Relaxed surfaces of Ca3SiAsCs (P4/nmm)

Miller indices refer to the conventional cell with roughly a = 5.1 Å, c = 15.6 Å. A slab's termination, or an adsorbate's site, needn't be the most stable one. Unless it was free, the lattice is the bulk crystal's, which may come from another functional.

A (001) slab (2 As, 6 Ca, 2 Cs and 2 Si atoms), relaxed in r2SCAN:
12
Lattice="5.0941 0 0 0 5.0941 0 0 0 29.8618" pbc="T T F"
Cs 1.274 1.274 8.191
As 3.821 3.821 9.825
Ca 3.821 1.274 11.379
Ca 1.274 3.821 11.379
Si 1.274 1.274 13.142
Ca 3.821 1.274 14.931
Ca 1.274 3.821 14.931
Si 3.821 3.821 16.719
Ca 3.821 1.274 18.483
Ca 1.274 3.821 18.483
As 1.274 1.274 20.037
Cs 3.821 3.821 21.671

A (102) slab (6 As, 18 Ca, 6 Cs and 6 Si atoms), relaxed in r2SCAN:
36
Lattice="5.0941 0 0 0 18.6449 0 0 0 28.2116" pbc="T T F"
Cs 1.274 4.94 8.253
Ca 1.274 0.792 8.589
Ca 3.821 15.163 8.853
Ca 1.274 10.842 9.066
As 3.821 2.136 9.299
Si 1.274 16.65 9.785
Si 3.821 12.313 9.927
As 1.274 8.136 10.238
Ca 3.821 18.143 10.742
Ca 3.821 9.369 11.003
Ca 1.274 13.799 10.96
Cs 3.821 5.362 11.499
Cs 1.274 2.159 12.446
Ca 1.274 16.748 12.884
Ca 3.821 12.358 13.03
Ca 1.274 8.053 13.211
As 3.821 18.047 13.728
Si 1.274 13.881 14.05
Si 3.821 9.491 14.161
As 1.274 5.325 14.483
Ca 3.821 15.319 15
Ca 1.274 11.014 15.182
Ca 3.821 6.624 15.328
Cs 3.821 2.568 15.766
Cs 1.274 18.01 16.712
Ca 1.274 14.003 17.209
Ca 3.821 9.573 17.251
Ca 1.274 5.229 17.47
As 3.821 15.236 17.974
Si 1.274 11.059 18.285
Si 3.821 6.722 18.427
As 1.274 2.591 18.913
Ca 3.821 12.53 19.146
Ca 1.274 8.209 19.359
Ca 3.821 3.935 19.622
Cs 3.821 18.432 19.959

A (103) slab (6 As, 18 Ca, 6 Cs and 6 Si atoms), relaxed in r2SCAN with the first 12 atoms held:
36
Lattice="5.0941 0 0 0 21.8491 0 0 0 26.808" pbc="T T F"
Ca 1.274 2.387 11.831
Ca 3.821 6.706 12.494
As 1.274 21.35 12.57
Si 3.821 3.645 13.062
Ca 1.274 11.025 13.157
Cs 3.821 18.393 13.24
Cs 1.274 15.087 13.568
Ca 3.821 0.605 13.651
Si 1.274 7.985 13.746
As 3.821 12.13 14.238
Ca 1.274 4.924 14.314
Ca 3.821 9.244 14.977
Ca 1.274 6.024 8.259
Ca 3.821 10.269 8.904
Cs 3.821 0.612 9.047
As 1.274 3.232 9.027
Si 3.821 7.309 9.422
Ca 1.274 14.458 9.471
Ca 3.821 4.281 10.002
Cs 1.274 18.429 10.018
Si 1.274 11.551 10.111
As 3.821 15.682 10.441
Ca 1.274 8.506 10.717
Ca 3.821 12.807 11.349
Ca 1.274 20.672 15.459
Ca 3.821 3.124 16.091
As 1.274 17.797 16.367
Si 3.821 0.079 16.697
Ca 1.274 7.349 16.806
Cs 3.821 15.05 16.79
Ca 3.821 19.022 17.337
Si 1.274 4.322 17.386
As 3.821 8.398 17.781
Cs 1.274 11.019 17.761
Ca 1.274 1.362 17.904
Ca 3.821 5.607 18.549

A (101) slab (6 As, 18 Ca, 6 Cs and 6 Si atoms), relaxed in r2SCAN:
36
Lattice="5.0941 0 0 0 16.4251 0 0 0 30.6898" pbc="T T F"
Ca 1.274 9.923 8.401
Cs 1.274 4.487 8.941
Si 3.821 11.593 8.851
Ca 1.274 13.208 9.213
Ca 1.274 0.707 10.348
As 1.274 7.779 10.375
As 3.821 2.084 10.704
Ca 3.821 9.232 10.718
Ca 3.821 12.715 11.649
Si 1.274 14.538 12.036
Cs 3.821 5.587 12.204
Ca 3.821 16.2 12.609
Ca 1.274 8.631 13.2
Si 3.821 10.314 13.686
Cs 1.274 2.849 13.785
Ca 1.274 12.041 14.108
Ca 1.274 15.461 15.053
As 1.274 6.425 15.198
As 3.821 0.52 15.492
Ca 3.821 7.91 15.637
Ca 3.821 11.33 16.582
Cs 3.821 4.097 16.905
Si 1.274 13.056 17.004
Ca 3.821 14.74 17.489
Ca 1.274 7.17 18.081
Cs 1.274 1.358 18.486
Si 3.821 8.832 18.654
Ca 1.274 10.656 19.041
As 1.274 4.862 19.986
Ca 1.274 14.139 19.971
Ca 3.821 6.239 20.342
As 3.821 15.591 20.314
Ca 3.821 10.162 21.477
Cs 3.821 2.459 21.748
Si 1.274 11.777 21.839
Ca 3.821 13.447 22.289

A (201) slab (10 As, 30 Ca, 10 Cs and 10 Si atoms), relaxed in r2SCAN:
60
Lattice="5.0941 0 0 0 31.643 0 0 0 28.9492" pbc="T T F"
Ca 3.821 31.269 8.225
Si 1.274 1.411 8.555
Ca 3.821 2.943 8.854
Ca 1.274 19.28 8.977
Cs 1.274 6.679 9.061
As 3.821 20.616 9.341
Cs 3.821 24.042 9.405
As 1.274 10.038 9.917
Ca 3.821 11.331 9.913
Ca 1.274 27.718 10.25
Si 3.821 29.276 10.461
Ca 3.821 15.429 10.777
Ca 1.274 31.121 10.774
Si 1.274 17.063 11.172
Ca 1.274 2.935 11.265
As 3.821 4.414 11.424
Ca 3.821 18.763 11.523
Cs 1.274 21.812 11.951
Cs 3.821 8.114 12.092
As 1.274 25.589 12.273
Ca 1.274 11.351 12.48
Ca 3.821 27.05 12.596
Si 3.821 13.085 12.724
Ca 1.274 14.827 13.223
Ca 3.821 30.618 13.238
Si 1.274 0.794 13.564
Ca 3.821 2.511 13.814
Ca 1.274 18.304 13.99
Cs 1.274 5.701 14.263
As 3.821 19.837 14.266
As 1.274 9.346 14.683
Cs 3.821 23.482 14.686
Ca 3.821 10.879 14.959
Ca 1.274 26.672 15.136
Si 3.821 28.389 15.385
Ca 3.821 14.356 15.726
Ca 1.274 30.207 15.712
Si 1.274 16.098 16.225
Ca 1.274 2.133 16.353
Ca 3.821 17.832 16.469
As 3.821 3.594 16.676
Cs 1.274 21.069 16.857
Cs 3.821 7.371 16.998
Ca 1.274 10.419 17.426
As 1.274 24.768 17.525
Ca 3.821 26.248 17.684
Si 3.821 12.12 17.777
Ca 1.274 13.754 18.172
Ca 3.821 29.704 18.176
Si 1.274 31.55 18.488
Ca 3.821 1.465 18.699
Ca 1.274 17.851 19.036
As 3.821 19.144 19.032
Cs 1.274 5.14 19.545
As 1.274 8.567 19.608
Cs 3.821 22.503 19.888
Ca 3.821 9.903 19.972
Ca 1.274 26.24 20.095
Si 3.821 27.772 20.394
Ca 1.274 29.556 20.725
